Relaxed point defects in Bi2InTaO7 (Imma)

Each is one defect in a periodic cell, named by the atoms that it adds and removes. Nearby atoms may have rearranged, and its site needn't be the most stable one. Unless it was free, the lattice is the bulk crystal's, which may come from another functional.

One O vacancy (Bi16In8O55Ta8, charge +2), loosely relaxed in r2SCAN:
87
Lattice="7.4866 7.5775 0 7.4866 -7.5775 0 0 0 -10.688" pbc="T T T"
Ta 3.785 -3.803 -10.682
Ta 11.12 -3.809 -10.648
Bi 7.263 3.925 -10.458
Bi 7.229 -3.5 -10.319
O 3.491 1.906 -10.105
O 11.265 1.925 -9.991
O 9.738 -3.312 -9.471
O 5.16 -3.242 -9.408
O 9.673 -0.15 -9.432
O 7.514 1.91 -9.371
O 5.223 3.902 -9.375
O 9.765 3.989 -9.379
O 2.308 -0.32 -9.326
O 5.072 -0.093 -9.261
O 12.465 -0.297 -9.145
O 7.386 -1.838 -8.979
O 7.391 5.469 -8.905
Bi 1.855 1.487 -8.249
Bi 9.517 1.929 -8.242
In 9.301 -1.772 -8.032
Bi 13.161 1.399 -7.984
Bi 5.576 1.724 -8.041
In 9.278 5.615 -7.993
In 5.493 -1.735 -7.93
In 5.541 5.548 -7.923
O 11.153 -1.968 -6.979
O 3.517 1.729 -7.022
O 3.594 -1.906 -6.891
O 1.168 -0.113 -6.934
O 11.452 1.798 -6.878
O 8.71 -0.142 -6.76
O 13.407 -0.248 -6.65
O 8.985 3.778 -6.683
O 8.874 -3.381 -6.606
O 5.999 -3.285 -6.579
O 5.934 -0.068 -6.579
O 6.015 3.875 -6.589
O 7.293 -5.639 -5.841
Bi 10.906 -3.716 -5.606
Bi 11.097 3.888 -5.504
Ta 7.368 -3.78 -5.406
Ta 0.062 0.024 -5.276
O 7.411 1.875 -5.261
Ta 7.467 3.792 -5.342
Ta 7.591 -0.024 -5.238
Bi 11.416 0.04 -5.16
Bi 3.959 0.073 -5.171
O 7.635 5.711 -5.117
O 7.477 -1.9 -4.518
O 1.553 0.312 -4.166
O 8.998 -3.996 -4.063
O 13.466 0.147 -4.059
O 11.211 -2.09 -4.032
O 3.821 -1.975 -3.963
O 9.077 0.131 -4.021
O 9.129 3.714 -4.039
O 6.079 -3.952 -3.892
O 5.93 0.061 -3.94
O 11.283 1.823 -3.776
O 3.898 1.912 -3.815
O 6.323 3.813 -3.736
Bi 9.324 -2.197 -2.791
Bi 5.746 -2.008 -2.78
In 2.024 1.886 -2.781
In 9.406 1.889 -2.789
In 5.609 -5.663 -2.694
In 5.71 1.938 -2.714
Bi 9.506 5.401 -2.594
Bi 5.512 5.45 -2.526
O 7.565 -5.849 -1.941
O 7.575 1.799 -1.766
O 9.997 -4.012 -1.533
O 9.964 3.556 -1.478
O 7.483 5.879 -1.356
O 2.221 0.304 -1.292
O 5.136 0.428 -1.288
O 9.814 0.364 -1.276
O 5.269 3.606 -1.288
O 5.299 -4.11 -1.197
O 7.54 -2.106 -1.184
O 12.767 0.395 -1.178
O 3.683 -1.875 -0.629
O 11.334 -1.866 -0.522
Bi 7.608 -7.357 -0.447
Bi 7.761 0.177 -0.205
Ta 3.784 -0.018 -0.082
Ta 11.27 -0.011 -0.032

One Ta vacancy (Bi16In8O56Ta7, charge -5), relaxed in r2SCAN:
87
Lattice="7.4866 7.5775 0 7.4866 -7.5775 0 0 0 -10.688" pbc="T T T"
Ta 11.244 -3.735 -10.687
Ta 11.246 3.735 -10.686
Bi 7.367 -3.661 -10.449
O 3.656 1.913 -10.439
O 11.227 1.869 -10.035
O 9.649 -3.472 -9.565
O 9.738 -0.377 -9.455
O 5.304 -3.486 -9.422
O 2.174 -0.078 -9.385
O 7.656 1.928 -9.396
O 7.473 -5.742 -9.293
O 12.652 -0.254 -9.344
O 5.077 4.103 -9.348
O 5.046 -0.085 -9.232
O 9.953 4.009 -9.104
O 7.438 -1.916 -9.014
O 7.513 5.801 -9.008
In 5.505 -1.867 -8.007
In 9.388 -1.927 -8.033
In 1.855 -1.779 -7.983
In 5.672 5.699 -8.004
Bi 5.787 1.616 -7.859
Bi 13.138 1.662 -7.883
Bi 1.747 1.751 -7.864
Bi 9.358 2.321 -7.878
O 11.248 -2.017 -7.039
O 3.684 -1.86 -6.958
O 3.87 1.858 -6.84
O 8.939 -0.358 -6.676
O 6.13 -0.212 -6.74
O 13.163 -0.134 -6.723
O 1.69 -0.044 -6.721
O 8.719 4.12 -6.727
O 8.974 -3.459 -6.624
O 5.943 -3.351 -6.572
O 11.257 2.034 -6.609
O 5.985 4.151 -6.558
O 7.415 -5.551 -6.387
O 7.474 1.901 -5.943
Bi 3.974 3.823 -5.555
Ta 7.465 -3.861 -5.496
Bi 3.453 -0.001 -5.344
Ta 7.662 0 -5.342
Bi 11.44 0.002 -5.343
Ta 7.466 3.859 -5.191
Bi 3.975 -3.821 -5.132
O 7.477 -1.901 -4.735
O 7.415 5.552 -4.301
O 5.987 -4.151 -4.127
O 11.258 -2.03 -4.081
O 5.943 3.357 -4.111
O 8.978 3.462 -4.064
O 8.722 -4.121 -3.962
O 1.689 0.046 -3.967
O 13.165 0.133 -3.962
O 8.942 0.358 -4.01
O 6.132 0.213 -3.942
O 3.871 -1.857 -3.849
O 3.687 1.859 -3.729
O 11.251 2.017 -3.648
Bi 9.355 -2.322 -2.814
Bi 1.749 -1.749 -2.826
Bi 13.142 -1.666 -2.807
Bi 5.786 -1.615 -2.826
In 5.676 -5.699 -2.683
In 1.859 1.78 -2.704
In 5.506 1.869 -2.679
In 9.39 1.928 -2.655
O 7.517 -5.8 -1.678
O 7.441 1.921 -1.676
O 9.958 -4.006 -1.586
O 5.048 0.088 -1.452
O 7.475 5.742 -1.397
O 5.082 -4.11 -1.332
O 7.657 -1.931 -1.296
O 2.176 0.076 -1.304
O 12.653 0.259 -1.339
O 5.307 3.486 -1.259
O 9.74 0.379 -1.232
O 9.654 3.473 -1.124
O 11.233 -1.867 -0.642
O 3.662 -1.913 -0.248
Bi 7.37 3.661 -0.24
Bi 0.149 0 -0.001
Ta 3.718 0 0.001
Bi 7.901 -0.001 0.001
Ta 11.295 0.001 0

One Bi vacancy (Bi15In8O56Ta8, charge -3), loosely relaxed in r2SCAN:
87
Lattice="7.4866 7.5775 0 7.4866 -7.5775 0 0 0 -10.688" pbc="T T T"
Ta 3.762 -3.753 -10.675
Ta 3.757 -0.034 -10.686
Ta 11.239 -0.004 -10.684
O 11.143 1.921 -10.557
Bi 7.628 3.92 -10.571
Bi 7.799 -3.735 -10.431
O 3.865 1.879 -10.035
O 2.256 -0.459 -9.517
O 9.664 4.047 -9.499
O 5.103 -3.599 -9.364
O 9.72 -3.426 -9.428
O 7.282 1.884 -9.376
O 7.574 -5.7 -9.332
O 9.784 -0.08 -9.284
O 12.612 -0.024 -9.257
O 5.075 -0.252 -9.247
O 5.087 3.973 -9.222
O 7.433 5.592 -9.069
O 7.5 -1.998 -9.01
Bi 5.277 1.895 -8.245
In 5.645 -1.932 -8.055
In 13.07 -1.876 -8.051
In 9.382 -1.853 -8.032
In 9.312 5.682 -8.034
Bi 5.86 -5.898 -7.918
Bi 9.209 1.637 -7.918
O 3.755 -2.062 -7.155
O 11.245 -1.906 -7.017
O 11.199 1.84 -7.006
O 13.726 -0.24 -6.784
O 6.154 -0.364 -6.692
O 8.995 -0.186 -6.651
O 6.157 4.142 -6.677
O 6.108 -3.47 -6.617
O 3.606 1.97 -6.638
O 9.033 4.082 -6.577
O 8.981 -3.315 -6.509
O 1.536 -0.434 -6.527
O 7.597 1.886 -5.837
O 7.385 -5.684 -5.742
Bi 3.62 -3.644 -5.699
Bi 10.963 -3.695 -5.514
Ta 7.491 -3.793 -5.338
Ta 0.094 -0.035 -5.34
Ta 7.354 -0.015 -5.312
Ta 7.415 3.761 -5.337
Bi 11.07 0.101 -5.216
Bi 3.522 0.252 -5.249
O 7.501 -1.871 -4.604
O 7.54 5.672 -4.622
O 9.056 -4 -4.052
O 3.705 -2.042 -4.122
O 1.558 0.387 -4.091
O 13.599 0.133 -3.956
O 9.049 0.176 -4.038
O 6.088 0.384 -4.006
O 6.147 3.517 -3.95
O 8.988 3.529 -3.979
O 11.198 -1.742 -3.949
O 6.215 -4.007 -3.84
O 3.743 1.85 -3.674
O 11.261 1.717 -3.649
Bi 9.227 -1.794 -2.79
Bi 9.325 5.36 -2.812
In 9.346 -5.592 -2.67
Bi 5.557 -2.21 -2.673
Bi 13.158 -1.74 -2.708
In 13.128 1.831 -2.65
In 5.596 1.942 -2.644
In 9.424 1.865 -2.632
O 7.488 -5.786 -1.653
O 7.539 1.783 -1.685
O 5.021 -4.014 -1.508
O 7.399 -1.904 -1.433
O 12.593 0.116 -1.42
O 9.669 3.663 -1.398
O 7.516 5.692 -1.414
O 9.748 -4.034 -1.252
O 9.683 0.054 -1.32
O 5.12 3.549 -1.334
O 5.28 0.328 -1.227
O 2.322 0.457 -1.235
O 3.849 -1.879 -0.67
O 11.348 -1.895 -0.303
Bi 7.391 0.142 -0.23
Bi 0.35 0.167 -0.045
Ta 3.758 3.762 -0.005

One interstitial O atom (Bi16In8O57Ta8, charge -2), loosely relaxed in r2SCAN:
89
Lattice="7.4866 7.5775 0 7.4866 -7.5775 0 0 0 -10.688" pbc="T T T"
Ta 3.771 -3.788 -10.67
Ta 11.179 -0.014 -10.666
Ta 3.769 3.8 -10.676
Bi 14.707 -0.108 -10.609
Bi 7.268 -0.248 -10.423
O 3.783 1.876 -10.005
O 11.199 1.865 -9.985
O 9.694 -3.505 -9.42
O 5.28 -0.385 -9.395
O 9.836 -0.384 -9.368
O 12.778 -0.213 -9.372
O 7.538 -5.752 -9.283
O 7.473 1.878 -9.336
O 9.655 3.934 -9.305
O 5.039 -3.55 -9.229
O 2.433 -0.231 -9.211
O 5.071 4.022 -9.203
O 7.483 5.77 -9.117
O 7.462 -1.877 -8.939
Bi 5.577 -5.593 -8.092
Bi 1.995 1.679 -8.103
Bi 9.413 2.037 -8.131
Bi 5.541 2.139 -8.101
In 9.395 -1.952 -7.956
In 5.561 -1.945 -7.919
In 5.736 5.716 -7.923
In 9.249 5.664 -7.935
O 11.337 -1.803 -6.958
O 3.635 -1.905 -6.915
O 11.245 1.934 -6.779
O 6.067 3.773 -6.758
O 6.205 -3.641 -6.7
O 1.456 0.077 -6.69
O 3.789 1.893 -6.682
O 9.04 3.705 -6.673
O 8.791 -0.35 -6.631
O 13.424 0.067 -6.64
O 9.011 -3.54 -6.537
O 5.932 -0.342 -6.521
O 7.536 5.68 -6.389
Bi 11.455 -0.013 -5.459
O 7.451 1.921 -5.527
O 7.505 -5.744 -5.391
Bi 3.924 -0.043 -5.368
Ta 7.511 -3.869 -5.279
Ta 7.478 0.052 -5.339
Bi 11.004 3.715 -5.288
Ta 7.444 3.965 -5.306
Ta 7.516 7.378 -5.304
Bi 11.055 -3.861 -5.231
O 7.463 -1.907 -4.523
O 9.042 3.66 -4.082
O 7.474 5.676 -4.084
O 9.083 -3.932 -3.957
O 3.765 -1.918 -3.953
O 11.2 -1.842 -4.002
O 1.465 0.101 -3.951
O 5.89 0.124 -3.963
O 13.396 0.08 -4.039
O 5.973 3.651 -4.043
O 6.064 -3.959 -3.897
O 8.822 0.196 -3.867
O 11.231 1.928 -3.76
O 3.731 1.916 -3.744
Bi 5.728 -1.967 -2.842
Bi 9.299 -1.675 -2.792
In 13.097 1.84 -2.701
In 1.863 1.88 -2.712
In 5.607 1.871 -2.705
In 9.383 1.939 -2.719
Bi 5.623 5.67 -2.674
Bi 1.858 -1.725 -2.642
O 7.495 2.062 -1.804
O 7.489 -5.62 -1.727
O 2.411 0.25 -1.375
O 9.978 0.293 -1.431
O 5.009 -4.175 -1.332
O 7.513 -1.951 -1.306
O 12.783 0.207 -1.276
O 5.095 3.462 -1.34
O 7.472 5.661 -1.336
O 9.734 -4.181 -1.201
O 5.258 0.293 -1.227
O 9.67 3.483 -1.208
O 11.306 -1.914 -0.496
O 3.66 -1.915 -0.428
Bi 7.663 3.628 -0.199
Bi 7.798 -3.918 -0.091
Ta 3.773 0.002 -0.012

One interstitial Ta atom (Bi16In8O56Ta9, charge +5), loosely relaxed in r2SCAN:
89
Lattice="7.4866 7.5775 0 7.4866 -7.5775 0 0 0 -10.688" pbc="T T T"
Bi 7.307 -3.789 -10.659
Bi 7.202 -0.083 -10.609
Ta 3.73 0.012 -10.572
Bi 14.832 -0.002 -10.603
Ta 3.753 3.795 -10.591
Ta 11.216 3.784 -10.568
O 3.734 1.896 -9.868
O 11.19 1.857 -9.947
O 9.586 -3.667 -9.532
O 9.736 -0.21 -9.445
O 12.789 -0.097 -9.382
O 7.516 1.934 -9.416
O 5.254 3.905 -9.351
O 9.64 3.969 -9.359
O 7.363 -5.665 -9.282
O 2.255 -0.187 -9.289
O 5.182 -3.637 -9.243
O 5.271 -0.192 -9.247
O 7.453 5.704 -9.183
O 7.376 -1.957 -9.133
In 9.227 -1.903 -8.183
Bi 9.394 1.65 -8.239
Bi 1.905 1.915 -8.223
In 13.155 -1.835 -8.119
Bi 12.989 1.811 -8.086
Bi 5.622 2.04 -8.136
In 9.24 5.653 -8.086
In 5.605 -1.959 -7.961
O 11.18 -1.925 -7.381
O 3.651 -1.92 -7.07
O 8.647 -0.15 -6.977
O 3.74 2.112 -6.91
O 9.054 -3.612 -6.772
O 13.598 -0.133 -6.76
O 5.955 4.048 -6.715
O 6.239 -3.53 -6.575
O 1.476 -0.302 -6.62
O 11.109 1.77 -6.624
O 8.72 4.134 -6.572
O 5.869 -0.413 -6.435
Bi 11.152 -3.53 -5.989
Bi 3.69 -0.171 -5.638
O 7.677 -5.684 -5.47
Ta 7.481 -0.021 -5.457
O 7.249 1.882 -5.545
Bi 10.734 3.886 -5.47
Ta 7.493 7.566 -5.425
Ta 7.593 -3.752 -5.323
Ta 7.292 3.82 -5.253
Bi 11.294 0.318 -5.108
O 8.066 -1.88 -4.945
O 7.071 5.717 -4.782
O 3.767 -1.853 -4.271
O 9.131 0.397 -4.179
O 13.463 0.377 -4.003
O 8.862 3.734 -3.987
O 9.389 -4.113 -3.95
O 1.335 -0.103 -3.861
O 5.756 3.52 -3.892
O 11.302 2.057 -3.76
O 6.42 -3.731 -3.746
O 6.439 -0.218 -3.722
O 11.214 -2.124 -3.483
O 3.851 1.678 -3.515
Ta 3.781 3.548 -3.055
Bi 9.095 -1.473 -2.857
Bi 13.374 -1.495 -2.771
In 5.67 -5.534 -2.661
In 5.896 1.567 -2.7
In 1.632 1.652 -2.724
In 9.404 2.029 -2.706
Bi 5.527 -1.982 -2.625
Bi 2.087 -1.737 -2.523
O 7.466 -5.657 -1.556
O 7.611 1.868 -1.622
O 10.036 -4.142 -1.502
O 10.027 0.256 -1.543
O 4.992 3.431 -1.456
O 7.664 5.791 -1.481
O 7.377 -1.909 -1.404
O 2.465 0.238 -1.343
O 12.79 0.235 -1.308
O 5.126 -4.081 -1.226
O 9.788 3.518 -1.239
O 5.276 0.245 -1.145
O 3.743 -1.894 -0.264
O 11.302 -1.898 -0.207
Ta 11.227 0.02 -0.074
Bi 7.743 3.74 -0.09

One interstitial Bi atom (Bi17In8O56Ta8, charge +5), loosely relaxed in r2SCAN:
89
Lattice="7.4866 7.5775 0 7.4866 -7.5775 0 0 0 -10.688" pbc="T T T"
O 3.75 -1.912 -10.666
Ta 11.228 3.731 -10.663
Bi 7.287 -0.127 -10.587
Ta 11.184 -0.088 -10.641
Bi 14.745 -0.045 -10.626
O 11.221 1.844 -10.487
Ta 3.828 3.76 -10.392
O 3.756 1.819 -9.793
O 9.677 -3.578 -9.358
O 9.752 -0.193 -9.381
O 12.762 -0.175 -9.423
O 9.608 3.771 -9.39
O 7.548 -5.613 -9.343
O 2.297 -0.191 -9.277
O 5.29 -0.181 -9.292
O 7.374 1.941 -9.337
O 5.076 -3.767 -9.218
O 7.495 5.694 -9.165
O 7.417 -1.917 -9.119
O 5.151 4.012 -9.109
In 5.563 -1.958 -8.054
In 9.231 -1.811 -8.081
Bi 1.909 1.613 -8.083
Bi 5.536 1.692 -8.08
In 9.35 5.603 -8.144
Bi 9.135 2.057 -7.984
In 5.751 5.815 -8.032
Bi 5.827 -5.393 -7.916
O 11.231 -1.705 -7.227
O 3.69 -1.98 -7.051
O 1.168 -0.349 -6.885
O 11.216 1.815 -6.889
O 6.17 -0.314 -6.785
O 6.251 -3.55 -6.716
O 8.936 3.993 -6.668
O 9.078 -3.315 -6.562
O 3.717 2.018 -6.64
O 6.02 4.309 -6.516
O 9.151 -0.186 -6.448
O 13.28 -0.196 -6.378
O 7.45 1.916 -5.96
O 7.565 -5.676 -5.885
Bi 11.205 -3.456 -5.91
Bi 11.222 0.14 -5.683
Bi 10.983 3.978 -5.525
Ta 0.065 0.007 -5.39
Ta 7.425 0.02 -5.405
Ta 7.645 -3.794 -5.262
Ta 7.355 3.778 -5.243
Bi 3.803 0.185 -5.091
O 7.565 -1.866 -4.69
O 7.476 5.696 -4.627
O 11.161 -1.403 -4.379
O 1.648 0.193 -4.201
O 5.89 0.212 -4.151
O 3.754 -1.911 -4.077
O 9.044 3.622 -4.055
O 9.034 -4.248 -3.966
O 11.253 1.6 -3.992
O 6.171 -3.998 -3.946
O 6.13 3.304 -3.888
O 8.563 0.423 -3.793
O 13.924 0.375 -3.758
O 3.769 1.669 -3.315
Bi 3.692 3.725 -2.855
Bi 5.692 -2.131 -2.821
Bi 9.226 -1.356 -2.821
Bi 13.231 -1.407 -2.806
Bi 9.285 5.577 -2.779
In 9.469 1.997 -2.672
In 13.018 1.95 -2.664
In 1.578 1.584 -2.608
In 5.897 1.599 -2.547
O 7.356 -5.628 -1.51
O 4.938 -3.882 -1.528
O 7.574 -1.832 -1.485
O 9.983 0.209 -1.513
O 7.66 1.9 -1.501
O 7.399 5.755 -1.513
O 12.74 0.159 -1.363
O 2.359 0.052 -1.347
O 9.673 3.757 -1.345
O 9.832 -4.358 -1.213
O 5.289 0.073 -1.195
O 5.059 3.213 -1.196
O 11.246 -2.008 -0.451
Bi 7.836 -3.846 -0.086
Bi 7.59 3.707 -0.112
Ta 3.711 -0.018 -0.009

One interstitial Bi atom (Bi17In8O56Ta8, charge +3), loosely relaxed in r2SCAN:
89
Lattice="7.4866 7.5775 0 7.4866 -7.5775 0 0 0 -10.688" pbc="T T T"
Ta 11.181 -0.098 -10.666
Ta 3.718 -0.021 -10.663
Ta 11.256 3.732 -10.664
O 3.73 -1.911 -10.585
Bi 7.323 -0.13 -10.575
Bi 14.737 -0.05 -10.625
O 11.237 1.84 -10.48
Ta 3.822 3.747 -10.418
O 3.752 1.818 -9.787
O 12.756 -0.233 -9.463
O 7.578 -5.621 -9.385
O 9.678 -3.58 -9.375
O 9.767 -0.225 -9.402
O 7.399 1.962 -9.367
O 9.627 3.765 -9.361
O 5.166 -3.756 -9.271
O 5.31 -0.166 -9.283
O 2.316 -0.178 -9.232
O 5.206 3.994 -9.194
O 7.413 -1.908 -9.119
O 7.541 5.704 -9.143
In 9.232 -1.844 -8.086
Bi 1.91 1.631 -8.058
Bi 5.568 1.71 -8.066
In 9.381 5.609 -8.11
In 5.756 5.765 -8.064
In 5.567 -1.951 -8.046
Bi 5.787 -5.367 -7.91
Bi 9.194 2.087 -7.95
O 11.236 -1.828 -7.292
O 3.717 -2.025 -7.044
O 11.233 2.295 -7.048
O 1.351 -0.319 -6.784
O 6.276 -3.55 -6.733
O 6.047 -0.286 -6.734
O 3.742 2.035 -6.689
O 9.072 -3.353 -6.551
O 8.986 -0.297 -6.56
O 8.903 3.998 -6.649
O 13.434 -0.298 -6.516
O 6.01 4.244 -6.548
O 7.553 -5.692 -5.868
Bi 11.214 -3.455 -5.915
O 7.441 1.902 -5.933
Bi 11.246 0.158 -5.659
Bi 10.973 3.932 -5.499
Ta 0.049 -0.02 -5.427
Ta 7.429 -0.004 -5.446
Ta 7.64 -3.81 -5.253
Ta 7.332 3.763 -5.226
Bi 3.788 0.154 -5.069
O 7.547 -1.88 -4.687
O 7.431 5.684 -4.642
O 11.195 -1.465 -4.298
O 1.599 0.138 -4.117
O 5.88 0.177 -4.117
O 6.154 -3.989 -3.964
O 3.761 -1.816 -3.977
O 8.966 3.628 -4.029
O 9.013 -4.261 -3.945
O 8.597 0.425 -3.851
O 13.811 0.379 -3.852
O 6.065 3.299 -3.897
O 11.227 1.791 -3.825
O 3.748 1.65 -3.312
Bi 9.243 -1.353 -2.856
Bi 3.682 3.719 -2.875
Bi 5.72 -2.079 -2.833
Bi 13.198 -1.404 -2.834
Bi 9.268 5.61 -2.775
In 9.469 2.013 -2.658
In 12.992 1.978 -2.664
In 1.578 1.57 -2.59
In 5.886 1.584 -2.548
O 7.332 -5.641 -1.533
O 4.983 -3.83 -1.485
O 7.591 -1.802 -1.464
O 9.951 0.194 -1.506
O 7.654 1.913 -1.521
O 7.392 5.786 -1.502
O 12.724 0.161 -1.387
O 2.355 0.041 -1.306
O 9.694 3.761 -1.311
O 9.818 -4.382 -1.209
O 5.281 0.047 -1.189
O 5.037 3.173 -1.211
O 11.243 -2.024 -0.483
Bi 7.808 -3.863 -0.086
Bi 7.615 3.707 -0.091

One interstitial In atom (Bi16In9O56Ta8, charge +3), loosely relaxed in r2SCAN:
89
Lattice="7.4866 7.5775 0 7.4866 -7.5775 0 0 0 -10.688" pbc="T T T"
Ta 3.733 0.015 -10.633
Bi 0.021 -0.017 -10.34
O 11.232 1.893 -10.205
O 3.738 1.918 -10.076
Bi 7.55 4.013 -9.955
O 12.883 -0.27 -9.543
O 9.81 -3.587 -9.382
O 5.022 -3.528 -9.408
O 2.213 -0.252 -9.393
O 9.697 4.196 -9.355
O 5.179 4.291 -9.408
O 7.511 -5.728 -9.262
O 5.108 -0.235 -9.292
O 7.633 1.565 -9.334
O 10.148 -0.305 -9.151
O 7.556 -1.848 -9.121
O 7.521 5.848 -8.762
Bi 5.485 -5.356 -8.213
Bi 9.559 -5.465 -8.143
In 5.725 -1.93 -8.064
Bi 9.451 1.545 -8.078
In 9.318 -1.944 -7.98
Bi 5.732 1.644 -8.005
In 2.064 -1.826 -7.89
In 12.971 -1.758 -7.936
O 6.344 -3.749 -6.999
O 3.916 -1.987 -6.891
O 11.16 -1.919 -6.883
O 5.98 -0.14 -6.801
O 8.927 -0.128 -6.806
O 3.869 1.987 -6.783
O 9.143 -3.751 -6.683
O 6.008 4.108 -6.696
O 13.466 -0.142 -6.621
O 11.288 2.088 -6.637
O 1.542 -0.26 -6.531
O 8.999 4.126 -6.519
O 7.436 1.901 -6.076
O 7.563 -5.691 -5.546
Bi 3.93 -0.034 -5.464
Ta 7.5 -3.788 -5.411
Bi 11.172 -3.737 -5.444
O 7.482 -1.861 -5.432
Ta 0.041 -0.042 -5.4
Ta 7.532 0.039 -5.363
Bi 11.443 0.109 -5.375
Ta 7.389 3.806 -5.439
Bi 10.862 3.797 -5.251
O 7.38 5.667 -4.749
O 5.942 0.093 -4.185
O 6.072 -3.795 -4.066
O 13.376 0.28 -4.06
O 8.993 -3.721 -4.032
O 8.885 0.06 -4.022
O 8.838 3.382 -3.955
O 11.374 -1.774 -3.915
O 3.559 -1.667 -3.877
O 3.576 1.813 -3.862
O 6.147 3.364 -3.945
O 1.124 0.238 -3.753
O 11.242 1.879 -3.792
In 5.647 -5.535 -2.762
In 9.265 -5.527 -2.763
In 5.349 1.626 -2.792
Bi 13.063 -1.397 -2.693
In 9.511 1.632 -2.684
Bi 5.498 -2.065 -2.638
Bi 9.485 -1.972 -2.618
Bi 1.922 -1.365 -2.534
In 7.464 3.642 -2.277
O 7.421 1.595 -1.967
O 7.444 -5.422 -1.689
O 4.884 -3.929 -1.541
O 7.471 -2.049 -1.53
O 12.53 0.373 -1.507
O 2.422 0.437 -1.405
O 9.759 -3.931 -1.309
O 5.215 0.129 -1.281
O 5.21 3.263 -1.345
O 9.652 0.143 -1.157
O 9.531 3.301 -1.225
O 7.451 5.312 -1.061
O 11.349 -1.888 -0.729
O 3.553 -1.863 -0.61
Bi 7.397 0.012 -0.259
Bi 7.763 -3.774 -0.081
Ta 3.929 3.797 -0.068
Ta 11.038 3.79 -0.095
Ta 11.28 -0.017 -0.008

One interstitial In atom (Bi16In9O56Ta8, charge +1), loosely relaxed in r2SCAN:
89
Lattice="7.4866 7.5775 0 7.4866 -7.5775 0 0 0 -10.688" pbc="T T T"
Ta 3.743 -0.02 -10.678
O 3.743 -1.905 -10.617
Bi 7.482 -0.188 -10.548
O 11.231 1.841 -10.485
Bi 7.398 7.4 -10.549
Ta 3.753 3.723 -10.371
O 3.75 1.786 -9.75
O 12.772 -0.273 -9.518
O 9.724 -0.25 -9.468
O 5.238 -3.75 -9.355
O 7.609 -5.706 -9.341
O 2.243 -0.19 -9.283
O 5.302 -0.187 -9.309
O 7.384 1.891 -9.332
O 9.735 3.82 -9.336
O 9.724 -3.608 -9.227
O 5.26 3.971 -9.231
O 7.446 -1.857 -9.086
O 7.548 5.726 -9.081
In 1.944 -1.956 -8.077
In 5.559 -1.955 -8.072
In 5.725 5.731 -8.062
Bi 5.773 -5.353 -7.966
In 9.257 -1.846 -8.048
Bi 1.923 1.622 -8.024
Bi 5.585 1.633 -8.018
Bi 9.231 2.189 -7.974
O 11.242 -1.783 -7.22
O 3.753 -2.029 -7.025
O 11.246 2.424 -7.007
O 6.3 -3.561 -6.828
O 1.408 -0.287 -6.767
O 6.096 -0.277 -6.784
O 8.839 4.002 -6.722
O 9.014 -0.287 -6.561
O 13.476 -0.302 -6.587
O 9.093 -3.333 -6.486
O 3.753 2.019 -6.542
O 5.948 4.232 -6.525
O 7.562 -5.677 -5.977
O 7.428 1.908 -6.006
Bi 11.228 -3.478 -5.76
Bi 11.252 0.147 -5.814
Ta 0.043 0 -5.434
Ta 7.448 0.007 -5.437
Bi 11.098 3.917 -5.36
Ta 7.611 -3.813 -5.276
Ta 7.356 3.764 -5.274
Bi 3.739 0.199 -4.996
O 7.523 -1.873 -4.746
O 7.449 5.697 -4.731
O 11.205 -1.26 -4.292
O 5.982 -3.934 -4.105
O 1.568 0.179 -4.103
O 5.89 0.192 -4.138
O 8.998 3.652 -4.073
O 8.818 -4.288 -3.901
O 13.787 0.441 -3.94
O 8.61 0.45 -3.898
O 11.208 1.908 -3.852
O 6.179 3.269 -3.9
O 3.728 -1.798 -3.769
O 3.738 1.691 -3.322
Bi 9.301 -1.424 -2.909
Bi 13.124 -1.422 -2.91
In 11.216 -3.789 -2.761
Bi 5.735 -2.046 -2.793
In 9.453 1.997 -2.676
In 12.988 1.998 -2.706
Bi 9.217 5.572 -2.745
In 1.639 1.618 -2.569
In 5.829 1.604 -2.571
O 7.321 -5.608 -1.575
O 7.63 1.95 -1.563
O 5.096 -3.812 -1.46
O 9.876 0.143 -1.504
O 12.591 0.15 -1.505
O 7.662 -1.92 -1.409
O 9.798 3.765 -1.404
O 7.272 5.665 -1.415
O 2.304 0.031 -1.281
O 5.222 0.022 -1.262
O 9.822 -4.422 -1.097
O 5.141 3.156 -1.104
O 11.222 -2.043 -0.365
Bi 7.753 -3.94 -0.127
Bi 7.253 3.632 -0.14
Ta 11.212 -0.101 -0.017
Ta 11.226 3.74 -0.013
